Relaxed structures: Ba2SrAu3In9

In Ba2SrAu3In9, every Au atom was replaced by Cu, Zn or Ag. Each began in the structure of Ba2SrAu3In9, and the atoms and the lattice relaxed within its symmetry.

Ba2SrCu3In9 (Fmm2), relaxed in PBEsol:
{"group": "Fmm2", "cell": {"a": 6.597, "b": 19.733, "c": 11.556}, "sites": [["Ba", "8c", 0, 0.1663, 0.4994], ["Cu", "4a", 0, 0, 0.374], ["Cu", "8c", 0, 0.1662, 0.8726], ["In", "4a", 0, 0, 0.5964], ["In", "8b", 0.25, 0.25, 0.2605], ["In", "8c", 0, 0.165, 0.0973], ["In", "16e", 0.2488, 0.0821, 0.762], ["Sr", "4a", 0, 0, 0.9984]]}

Ba2SrZn3In9 (Fmm2), relaxed in PBEsol:
{"group": "Fmm2", "cell": {"a": 6.643, "b": 19.793, "c": 11.897}, "sites": [["Ba", "8c", 0, 0.1667, 0.4944], ["In", "4a", 0, 0, 0.602], ["In", "8b", 0.25, 0.25, 0.2559], ["In", "8c", 0, 0.1653, 0.1036], ["In", "16e", 0.249, 0.0823, 0.7569], ["Sr", "4a", 0, 0, 0.9933], ["Zn", "4a", 0, 0, 0.3823], ["Zn", "8c", 0, 0.1663, 0.8816]]}

Ba2SrAg3In9 (Fmm2), relaxed in PBEsol:
{"group": "Fmm2", "cell": {"a": 6.675, "b": 19.95, "c": 12.086}, "sites": [["Ag", "4a", 0, 0, 0.381], ["Ag", "8c", 0, 0.1656, 0.8802], ["Ba", "8c", 0, 0.1662, 0.4978], ["In", "4a", 0, 0, 0.6035], ["In", "8b", 0.25, 0.25, 0.2551], ["In", "8c", 0, 0.1652, 0.105], ["In", "16e", 0.249, 0.082, 0.7552], ["Sr", "4a", 0, 0, 0.9951]]}

Ba2SrCu3In9 (Fmm2), held on the lattice of Ba2SrAu3In9, relaxed in r2SCAN:
{"group": "Fmm2", "cell": {"a": 6.729, "b": 20.13, "c": 12.137}, "sites": [["Ba", "8c", 0, 0.1665, 0.4968], ["Cu", "4a", 0, 0, 0.3759], ["Cu", "8c", 0, 0.1656, 0.8743], ["In", "4a", 0, 0, 0.5974], ["In", "8b", 0.25, 0.25, 0.2604], ["In", "8c", 0, 0.1646, 0.0995], ["In", "16e", 0.2484, 0.0816, 0.7616], ["Sr", "4a", 0, 0, 0.9949]]}

Ba2SrCu3In9 (Fmm2), held on the lattice of Ba2SrAu3In9, relaxed in PBEsol:
{"group": "Fmm2", "cell": {"a": 6.66, "b": 19.92, "c": 12.035}, "sites": [["Ba", "8c", 0, 0.1663, 0.4969], ["Cu", "4a", 0, 0, 0.3762], ["Cu", "8c", 0, 0.166, 0.8747], ["In", "4a", 0, 0, 0.5969], ["In", "8b", 0.25, 0.25, 0.2608], ["In", "8c", 0, 0.1649, 0.098], ["In", "16e", 0.2489, 0.082, 0.762], ["Sr", "4a", 0, 0, 0.9946]]}
